Relaxed structures from a DFT study of rutile TiO2 with 1 Zr for Ti in 8 formula units; (110) film clamped to the lattice of RuO2

They can include metastable forms, forms that only their symmetry keeps from distorting, and reference structures, such as a clean host or a free molecule. Many lattices were held, and may come from another functional. Learned potentials proposed many of the starting structures, and made any amorphous part.

A crystal, started in the rutile structure (16 O, 7 Ti and 1 Zr atoms), relaxed in PBEsol while clamped as a (110) film:
24
Lattice="4.5609 4.5615 -0.0017 4.4969 -4.4969 0.0008 -4.5294 -0.0317 -6.187" pbc="T T T"
O -3.128 1.33 -6.159
O -1.348 3.105 -6.163
Ti 0.021 -4.496 -6.083
O -1.384 -1.435 -6.071
Ti 0.03 -0.164 -6.068
O 1.351 1.304 -5.971
Ti 2.296 -2.34 -4.638
O 0.878 -0.932 -4.571
O -0.874 0.821 -4.584
O 3.645 0.864 -4.601
O 0.903 3.607 -4.615
Ti 2.282 2.303 -4.548
O 1.321 -3.23 -3.216
O 3.146 -1.402 -3.117
Ti 0.091 0.037 -3.017
Ti 4.414 -0.025 -3.03
O 1.401 1.365 -3.031
O 3.174 3.143 -3.026
O 3.682 -3.68 -1.495
Zr 2.089 -2.449 -1.495
O 0.861 -0.857 -1.498
O 5.427 -0.842 -1.493
O 3.691 0.893 -1.514
Ti 2.391 2.339 -1.495

A crystal, started in the rutile structure (16 O, 7 Ti and 1 Zr atoms), relaxed in r2SCAN+rVV10 while clamped as a (110) film:
24
Lattice="4.5541 4.5545 -0.0011 4.4919 -4.4919 -0.0006 -4.5226 -0.0317 -6.2112" pbc="T T T"
O -3.12 1.327 -6.179
O -1.342 3.102 -6.186
Ti 0.022 -4.507 -6.118
O -1.378 -1.426 -6.087
Ti 0.001 -0.14 -6.103
O 1.351 1.305 -5.998
Ti 2.274 -2.322 -4.659
O 0.879 -0.928 -4.593
O -0.874 0.826 -4.596
O 3.643 0.863 -4.621
Ti 2.277 2.271 -4.559
O 0.906 3.601 -4.627
O 1.321 -3.222 -3.221
O 3.146 -1.395 -3.132
Ti 4.433 -0.04 -3.054
Ti 0.073 0.024 -3.041
O 1.402 1.36 -3.041
O 3.176 3.137 -3.034
O 3.683 -3.676 -1.502
Zr 2.101 -2.435 -1.501
O 0.861 -0.854 -1.502
O 5.423 -0.846 -1.498
O 3.689 0.888 -1.514
Ti 2.378 2.324 -1.501

A crystal, started in the rutile structure (Ti7ZrO16), relaxed in LDA while clamped as a (110) film:
{"group": "C2", "cell": {"a": 13.824, "b": 6.384, "c": 6.293, "beta": 117.07}, "sites": [["O", "4c", 0.0001, 0.119, 0.1866], ["O", "4c", 0.0002, 0.6135, 0.6925], ["O", "4c", 0.1228, 0.8162, 0.1226], ["O", "4c", 0.1232, 0.426, 0.1234], ["O", "4c", 0.1297, 0.9305, 0.6296], ["O", "4c", 0.1407, 0.3307, 0.6405], ["O", "4c", 0.2488, 0.1263, 0.0531], ["O", "4c", 0.2491, 0.1262, 0.4433], ["Ti", "2a", 0, 0.6059, 0], ["Ti", "4c", 0.1261, 0.111, 0.1276], ["Ti", "4c", 0.1273, 0.6384, 0.6361], ["Ti", "4c", 0.2458, 0.62, 0.2497], ["Zr", "2b", 0, 0.168, 0.5]]}
